Relaxed structures: amorphous Al59Si41 oxynitride with 42% N

A learned potential made each cell by melting and quenching, and DFT then relaxed it at 0 K.

A cell of the glass, with its volume free (Al25N25O34Si17), relaxed in r2SCAN+rVV10:
101
Lattice="10.3484 0 0 0 10.3484 0 0 0 10.3484" pbc="T T T"
Si 9.046 1.457 0.044
Al 7.418 5.353 0.007
N 2.837 0.876 0.078
O 9.825 7.95 0.074
Al 8.676 9.28 0.088
N 0.178 2.232 0.219
O 0.159 5.567 0.41
O 6.159 4.405 0.613
Al 1.853 5.06 0.615
Si 2.109 9.733 0.624
Si 6.087 2.812 0.669
N 5.549 0.163 0.792
N 2.866 6.483 1.135
Si 9.666 6.709 1.184
N 8.619 0.29 1.261
O 4.444 2.741 1.347
N 7.989 6.506 1.253
Al 5.019 8.77 1.256
O 0.77 9.717 1.485
Al 4.059 0.868 1.745
O 3.346 9.393 1.727
Si 0.408 2.836 1.819
N 1.867 3.696 1.83
O 6.724 2.301 2.139
Al 6.991 0.463 2.175
O 9.329 3.424 2.346
Si 3.404 3.471 2.48
Si 7.157 7.076 2.616
O 10.277 7.124 2.581
Al 9.874 0.167 2.678
N 5.408 7.488 2.663
Al 3.689 6.564 2.767
O 7.495 8.714 2.824
O 0.672 1.561 2.874
O 3.364 1.891 3.225
O 5.408 0.151 3.307
Al 8.024 2.74 3.301
N 3.884 4.81 3.369
N 8.294 0.917 3.643
Al 0.767 7.897 3.81
O 7.753 6.205 3.872
O 2.51 7.621 3.939
Al 6.004 8.884 3.956
O 0.534 9.726 4.147
Al 1.751 1.116 4.231
Al 4.601 1.242 4.575
O 3.178 0.152 4.823
N 7.328 3.695 4.772
O 9.954 4.576 4.847
Si 8.329 5.111 4.968
Si 7.833 0.473 5.185
Al 3.918 4.705 5.156
O 4.755 8.517 5.182
Al 2.937 8.779 5.287
O 7.064 9.336 5.345
O 0.004 7.618 5.402
N 1.516 2.4 5.469
N 6.236 1.223 5.628
N 4.399 2.938 5.681
Si 6.235 2.933 5.903
Si 0.645 3.824 5.906
O 5.026 5.846 5.914
Al 0.012 9.483 6.032
N 9.099 0.447 6.266
N 2.32 4.608 6.276
Si 4.832 7.356 6.433
Si 2.811 2.861 6.541
N 8.367 5.943 6.465
O 1.68 9.593 6.604
Si 9.669 6.987 6.808
N 3.182 7.63 6.83
Al 5.848 9.942 6.842
O 10.275 3.691 7.346
N 6.785 3.375 7.448
Al 2.325 6.063 7.434
N 5.942 8.145 7.392
N 9.552 8.501 7.63
Al 7.552 5.019 7.789
Al 8.551 10.045 7.809
N 0.538 6.332 7.925
Al 2.843 9.169 7.878
O 4.301 10.229 7.933
O 2.669 2.185 7.988
O 6.908 0.543 8.051
Si 6.778 2.145 8.596
Al 0.048 4.68 8.829
O 3.242 6.007 8.905
O 6.621 6.125 8.917
Al 0.425 7.904 8.93
Si 6.175 7.72 8.984
O 8.648 4.811 9.186
O 9.346 0.226 9.266
O 5.302 2.235 9.415
O 1.649 4.092 9.467
O 7.356 8.674 9.549
Al 4.543 0.619 9.569
Al 1.84 2.31 9.584
N 2.132 8.57 9.555
N 7.626 2.321 10.03
Si 3.352 7.141 10.025
N 4.851 7.905 10.025

A cell of the glass, with its volume free (Al24N24O34Si17), relaxed in r2SCAN+rVV10:
99
Lattice="10.404 0 0 0 10.404 0 0 0 10.404" pbc="T T T"
Si 6.404 9.929 0.11
O 6.45 1.183 0.208
Si 7.806 6.177 0.335
O 4.915 9.163 0.292
O 2.911 2.422 0.382
Al 9.196 2.08 0.711
Al 4.379 3.563 0.749
Al 0.839 9.692 0.72
O 9.822 0.428 0.767
Al 2.37 5.774 0.94
N 0.272 3.137 0.953
O 6.427 6.596 1.042
Al 10.299 4.984 1.069
O 3.43 7.104 1.207
O 8.638 5.232 1.377
N 2.526 10.189 1.38
Al 3.701 8.811 1.552
N 7.12 9.499 1.609
Si 2.999 1.376 1.707
O 4.567 1.931 1.907
Al 8.878 9.842 1.877
Al 5.018 6.433 1.994
O 10.3 8.753 2.007
O 8.137 2.085 2.133
Al 6.345 1.838 2.221
O 4.398 4.712 2.18
N 1.332 5.018 2.376
Si 0.845 3.304 2.596
N 1.984 2.085 2.899
N 4.84 8.185 2.968
O 6.402 3.432 3.073
Si 6.235 9.221 3.076
Al 8.182 3.466 3.553
O 9.039 10.208 3.62
N 6.127 0.505 3.692
N 10.057 3.294 3.79
Al 10.377 8.944 3.782
Al 5.047 4.212 3.921
Al 1.537 5.975 3.963
O 3.248 6.064 4.136
O 1.258 7.714 4.057
O 7.153 8.466 4.192
O 3.484 0.68 4.343
O 1.165 10.174 4.348
Si 1.929 1.269 4.417
N 5.623 5.964 4.45
O 8.142 5.045 4.454
Si 4.384 7.188 4.495
Al 7.842 0.614 4.585
Si 4.948 1.118 4.912
O 7.735 2.275 4.981
O 9.484 8.058 5.231
N 4.882 2.811 5.344
Al 2.022 8.838 5.326
Si 0.15 3.507 5.432
O 0.614 5.295 5.404
Si 7.047 5.785 5.351
N 3.809 8.316 5.566
Si 7.922 8.415 5.628
N 1.445 2.342 5.66
O 7.855 10.02 6.162
N 5.204 0.182 6.334
Al 10.391 6.806 6.33
Al 7.646 3.138 6.53
N 7.371 7.094 6.464
N 9.425 3.306 6.668
O 6.835 4.721 6.656
O 1.255 7.954 6.651
Si 3.913 9.583 6.694
N 2.31 10.201 6.729
Si 4.74 2.824 7.108
Al 1.974 1.522 7.267
Al 6.613 0.241 7.47
O 4.434 4.326 7.647
O 3.561 1.998 7.832
N 6.409 2.203 7.762
Al 6.798 6.048 7.942
Al 1.824 8.908 8.046
N 10.14 6.483 8.101
O 2.517 6.138 8.219
O 3.719 8.941 8.247
Al 9.916 2.854 8.31
N 0.99 3.913 8.64
Si 3.966 5.505 8.646
O 0.834 1.486 8.697
Si 1.039 5.536 8.683
N 5.212 6.604 8.654
N 6.602 9.5 8.887
Al 5.135 8.327 9.066
O 7.683 5.476 9.298
Si 6.846 2.477 9.47
N 8.516 2.515 9.487
N 0.792 8.79 9.536
Si 10.218 7.403 9.573
Al 1.453 2.731 9.882
O 5.839 3.499 10.215
O 3.495 4.871 10.179
N 0.816 6.118 10.357
O 8.796 7.5 10.399

A cell of the glass, with its volume free (Al25N25O34Si17), relaxed in r2SCAN+rVV10:
101
Lattice="10.4942 0 0 0 10.4942 0 0 0 10.4942" pbc="T T T"
N 7.197 1.138 0.008
Al 8.534 10.357 0.15
N 10.235 0.843 0.598
Si 3.718 2.818 0.588
N 3.093 1.289 0.826
O 5.273 2.977 0.757
Si 4.206 8.394 0.758
Al 7.14 8.137 0.912
Si 8.033 5.027 0.953
N 9.645 5.564 1.009
Al 6.738 2.271 1.331
O 3.258 4.347 1.256
N 2.792 9.189 1.341
O 8.367 9.223 1.543
N 7.365 6.444 1.655
O 7.732 3.726 1.897
N 5.502 8.283 1.903
O 0.001 8.11 2.235
Si 0.055 1.16 2.264
Al 9.296 6.825 2.29
Al 2.915 0.413 2.388
O 0.654 2.664 2.579
Al 5.782 6.475 2.583
Al 1.484 8.817 2.708
Al 3.822 4.676 2.922
O 5.6 4.755 3.017
N 1.258 0.166 3.102
N 6.519 1.88 3.104
O 3.988 6.493 3.141
Al 9.099 9.252 3.169
N 9.203 0.749 3.265
Al 5.481 9.354 3.437
O 4.143 0.023 3.538
Al 6.827 3.608 3.627
O 7.169 9.739 3.725
Si 7.6 0.859 3.791
O 8.673 7.467 3.839
N 3.059 3.37 3.878
Si 1.354 3.219 3.951
O 2.32 8.197 4.133
O 0.573 4.601 4.29
Si 3.591 7.321 4.577
O 10.138 9.253 4.649
O 8.061 4.49 4.731
Al 0.458 0.297 5.027
N 4.814 8.539 5.052
O 1.101 2.093 5.173
Al 4.101 2.946 5.311
Al 3.682 10.221 5.292
Al 9.746 4.7 5.389
O 7.272 0.953 5.462
N 5.883 3.499 5.54
Al 9.331 7.96 5.471
O 3.403 6.089 5.57
O 6.358 6.309 5.556
O 4.524 1.226 5.782
Si 6.872 4.831 5.935
O 9.649 6.327 6.122
N 2.089 0.005 6.233
Al 6.228 7.904 6.231
N 9.562 0.662 6.484
Al 6.013 1.803 6.558
O 9.894 3.463 6.554
N 7.989 8.698 6.608
Si 8.035 10.438 6.63
Al 1.885 1.816 6.83
N 3.106 3.286 6.903
Al 2.803 5.217 6.927
O 0.346 8.302 6.957
Si 9.605 2.112 7.343
O 1.202 5.573 7.314
O 7.589 4.948 7.393
Si 0.154 6.741 7.441
Al 1.801 9.225 7.57
N 6.75 0.34 7.789
O 2.835 7.886 7.831
O 5.556 8.003 7.855
O 0.536 1.81 8.274
N 8.256 2.509 8.306
N 5.532 2.555 8.29
Si 4.191 3.556 8.275
N 4.008 5.309 8.399
Al 4.185 7.162 8.565
Al 8.795 8.449 8.592
Si 8.304 4.184 8.655
Si 6.88 1.682 8.947
N 9.846 6.984 8.912
Al 5.999 9.44 8.88
O 9.842 4.436 9.098
O 9.562 10.068 9.072
N 1.807 10.245 9.197
Si 0.362 0.558 9.536
O 3.189 3.314 9.602
N 7.427 8.759 9.751
O 7.433 4.627 9.971
Si 10.381 5.731 9.991
N 4.487 9.52 9.956
Al 3.082 5.283 10.15
O 1.473 5.787 10.139
Si 3.003 10.303 10.382
O 4.049 6.916 10.454

A cell of the glass, with its volume free (Al24N24O34Si17), relaxed in r2SCAN+rVV10:
99
Lattice="10.3954 0 0 0 10.3954 0 0 0 10.3954" pbc="T T T"
O 7.79 4.119 0.067
Al 3.834 4.857 0.091
O 9.585 6.609 0.196
Al 8.772 2.802 0.362
Al 3.558 2.121 0.516
N 1.707 1.854 0.641
Si 5.564 6.657 0.573
Si 0.957 0.36 0.828
O 1.721 4.704 0.828
O 3.994 6.423 1.073
Si 0.912 3.252 1.169
O 4.488 3.541 1.217
N 9.645 0.557 1.307
O 6.937 7.06 1.339
Al 6.529 8.919 1.264
N 1.979 9.582 1.633
Al 8.772 7.155 1.686
Al 3.778 10.216 1.673
O 9.722 3.242 1.866
O 0.038 7.514 2.348
O 3.52 1.433 2.445
N 5.16 9.339 2.464
N 8.08 8.967 2.577
Si 5.258 3.493 2.667
O 6.228 2.213 2.838
O 6.266 4.778 2.805
Si 1.157 8.667 2.847
Si 9.17 10.304 2.823
O 1.34 3.001 2.987
N 8.436 6.384 3.401
O 0.183 9.838 3.499
Si 2.828 2.436 3.557
Al 9.823 2.743 3.587
O 3.922 3.659 3.606
N 8.629 1.111 3.944
Si 7.434 5.093 3.898
Si 7.892 7.945 3.984
N 1.637 7.623 4.098
Al 10.314 6.781 4.221
Si 5.198 9.235 4.153
O 8.463 3.851 4.27
Al 6.773 1.601 4.412
O 4.238 6.427 4.659
N 6.367 8.028 4.693
O 3.79 8.884 4.931
O 9.149 8.164 5.029
N 5.687 0.189 5.096
N 2.732 1.744 5.081
Si 2.978 7.443 5.061
N 10.257 2.529 5.402
O 5.642 2.66 5.359
N 6.698 5.371 5.416
Si 5.644 6.689 5.462
Si 9.236 1.156 5.637
N 10.367 5.63 5.617
Al 4.378 1.408 5.778
Al 9.4 4.164 5.903
Al 1.47 2.277 6.205
O 10.132 0.002 6.336
Al 5.762 4.085 6.313
N 7.764 1.302 6.487
N 2.556 6.879 6.629
Al 9.375 8.852 6.651
Al 6.635 10.224 6.682
N 4.033 4.328 6.992
Al 0.847 6.389 7.008
O 5.183 6.824 7.062
O 7.719 8.935 7.3
Si 3.749 5.949 7.394
N 4.113 1.439 7.643
N 8.942 3.796 7.675
O 1.237 2.924 7.767
N 10.35 7.918 7.846
Al 7.761 2.408 7.961
Si 4.419 3.078 8.123
N 6.192 3.43 8.073
O 5.605 9.774 8.096
Si 0.074 3.821 8.462
N 0.467 5.471 8.617
O 7.566 6.563 8.693
O 3.03 9.229 8.708
Si 4.224 0.102 8.767
Al 9.325 6.632 8.821
Al 6.698 8.346 8.775
Al 1.25 8.782 8.867
O 3.448 6.068 9.016
Al 7.002 4.818 9.12
O 8.294 1.548 9.483
O 3.585 3.347 9.497
O 0.373 10.1 9.69
Al 3.517 7.7 9.874
O 10.327 3.299 10.023
Al 8.966 0.024 10.072
O 5.6 5.316 10.065
O 1.742 7.581 10.111
N 5.342 8.092 10.092
O 7.697 9.21 10.154
N 4.276 0.538 10.392
Al 0.908 6.049 10.352

A cell of the glass, with its volume free (Al25N25O34Si17), relaxed in r2SCAN+rVV10:
101
Lattice="10.3758 0 0 0 10.3758 0 0 0 10.3758" pbc="T T T"
O 4.612 3.841 0.024
O 7.873 3.32 0.116
Si 10.338 9.026 0.213
O 0.024 2.536 0.355
Si 1.09 1.269 0.454
N 2.417 6.124 0.634
N 5.085 6.742 0.66
Al 6.188 3.415 0.92
O 9.849 7.639 0.942
O 4.115 9.729 0.978
Si 9.243 3.455 1.068
O 0.445 10.273 1.104
Al 4.061 5.168 1.156
N 9.62 5.116 1.257
N 7.717 10.366 1.496
Al 3.965 7.977 1.6
N 2.299 1.528 1.67
Al 1.208 5.211 1.805
O 5.944 2.102 2.064
O 2.825 4.216 2.163
N 5.792 4.702 2.172
Al 6.165 6.482 2.337
O 7.704 7.418 2.265
Al 3.221 0.041 2.385
O 8.676 2.691 2.366
Al 9.312 6.65 2.499
O 2.437 8.692 2.522
Al 6.931 9.088 2.519
Si 2.148 2.848 2.705
O 0.623 3.519 2.756
O 5.345 8.224 2.77
Al 7.47 1.3 2.882
N 0.724 6.347 3.256
O 3.538 6.691 3.281
Al 5.665 3.312 3.429
Si 2.059 7.409 3.56
Al 9.807 2.556 3.739
N 6.834 10.198 4.04
N 4.024 0.468 4.066
O 9.136 1.044 4.156
O 8.707 5.997 4.206
O 6.197 6.459 4.196
O 2.12 2.448 4.268
O 7.035 2.594 4.264
O 1.514 0.043 4.644
O 4.447 3.592 4.594
Al 4.699 7.395 4.561
Al 10.287 5.311 4.764
Si 2.734 1.11 4.984
O 9.498 3.687 5.027
Si 5.378 10.255 5.011
O 2.071 7.812 5.116
O 9.703 9.009 5.074
Al 8.348 10.134 5.079
Si 7.383 6.028 5.195
Al 7.84 3.173 5.703
N 5.198 8.706 5.678
Si 0.584 9.767 5.762
Al 4.836 4.52 5.94
O 4.22 6.249 5.903
N 6.793 4.696 6.082
N 0.483 5.694 6.393
N 5.498 0.885 6.493
O 7.686 6.998 6.496
N 2.696 1.327 6.653
Al 1.426 7.196 6.655
O 10.334 0.684 6.755
Al 6.463 8.304 6.926
N 7.765 9.733 6.928
N 7.972 2.12 7.159
N 0.851 8.877 7.227
Si 6.951 0.822 7.472
Si 4.103 0.925 7.507
Al 1.169 1.756 7.649
Si 4.123 6.33 7.577
N 4.009 4.63 7.665
Al 9.482 9.684 7.739
Si 0.043 4.86 7.803
Al 7.171 5.565 7.83
O 0.679 3.381 7.92
O 8.761 4.59 8.102
N 5.662 6.906 8.129
N 2.719 7.141 8.141
Al 2.318 9.122 8.42
N 3.909 9.935 8.488
O 4.379 2.127 8.597
O 6.355 4.042 8.65
Al 7.813 3.006 8.702
Si 4.743 3.663 8.775
N 0.325 6.014 9.065
N 6.749 0.913 9.241
O 1.422 0.946 9.252
N 9.176 9.564 9.501
O 7.615 6.395 9.593
Si 1.776 6.72 9.582
Si 6.139 7.248 9.788
O 1.388 8.433 9.863
N 6.453 8.861 9.935
Al 5.084 10.105 9.855
Al 9.289 6.241 10.189
Si 7.643 10.077 10.211

A cell of the glass, with its volume free (Al24N24O34Si17), relaxed in r2SCAN+rVV10:
99
Lattice="10.2967 0 0 0 10.2967 0 0 0 10.2967" pbc="T T T"
O 1.804 4.343 0.06
O 5.207 4.46 0.089
Al 4.559 2.892 0.272
Al 1.469 6.036 0.406
Si 6.771 8.062 0.423
Si 6.586 0.718 0.625
Al 4.481 5.939 0.559
N 8.586 7.692 0.558
N 4.843 0.897 0.68
O 0.735 2.162 0.935
O 1.787 7.69 1.107
Si 8.893 9.432 1.138
O 7.188 2.047 1.315
Al 8.142 3.514 1.313
O 5.672 7.207 1.299
N 7.151 9.536 1.266
O 0.139 5.632 1.623
O 3.799 2.978 1.922
O 7.651 5.12 2.007
Al 8.857 6.426 1.953
O 2.299 0.369 2.286
Al 0.658 1.086 2.269
Al 3.844 1.255 2.325
O 3.932 5.768 2.284
N 9.953 9.818 2.314
Al 1.995 8.828 2.437
O 9.398 3.295 2.669
O 3.768 8.734 2.78
Al 0.492 4.433 2.876
Al 4.84 7.295 2.992
Al 4.087 4.207 3.209
O 1.769 3.403 3.51
O 5.849 3.662 3.451
N 8.72 7.218 3.574
Al 6.996 4.988 3.725
O 6.026 8.773 3.854
N 4.641 1.154 3.971
Al 4.573 9.616 4.142
Al 10.003 9.798 4.143
N 0.372 1.229 4.151
N 1.04 8.404 4.188
O 0.511 5.536 4.304
N 5.905 6.339 4.313
Al 8.943 2.886 4.394
Si 10.187 7.076 4.44
Al 6.043 2.254 4.491
Al 7.211 7.742 4.573
N 7.719 1.636 4.763
Si 1.328 2.425 4.775
O 8.19 4.405 4.799
O 3.452 7.222 4.768
N 3.889 4.62 5.027
Si 4.532 6.162 5.369
N 8.698 9.399 5.429
O 0.096 3.266 5.637
Al 2.289 8.316 5.593
Al 3.88 1.233 5.725
N 3.624 9.676 5.721
Si 8.005 0.58 6.007
N 2.501 2.387 5.972
N 9.964 7.003 6.145
O 5.319 2.475 6.214
Si 2.992 4.012 6.34
Al 0.22 5.233 6.278
O 7.307 7.493 6.438
Si 8.849 8.161 6.611
O 6.543 0.198 6.729
N 1.939 5.262 6.959
N 4.627 6.79 7.082
Al 4.061 8.779 7.295
N 8.979 1.127 7.364
Al 10.039 2.598 7.363
O 9.453 4.286 7.541
O 2.342 8.247 7.523
Si 5.488 3.542 7.561
N 6.704 4.695 7.733
N 3.968 4.189 7.762
Al 6.425 6.601 7.77
Si 3.299 5.787 7.981
Si 5.962 0.739 8.161
N 9.014 8.746 8.199
N 4.481 10.257 8.34
Si 8.195 4.617 8.534
O 0.869 2.453 8.6
Si 8.717 0.087 8.718
O 5.638 2.324 8.668
O 8.366 6.255 8.668
O 6.291 7.709 9.214
N 7.139 0.436 9.296
Si 9.281 7.453 9.269
O 0.54 7.024 9.377
Al 2.106 8.088 9.415
N 3.186 6.508 9.569
Si 3.645 0.46 9.731
O 3.056 2.07 9.793
O 8.459 3.875 9.925
O 2.452 9.729 9.921
Si 1.515 2.804 10
O 9.512 10.273 10.142
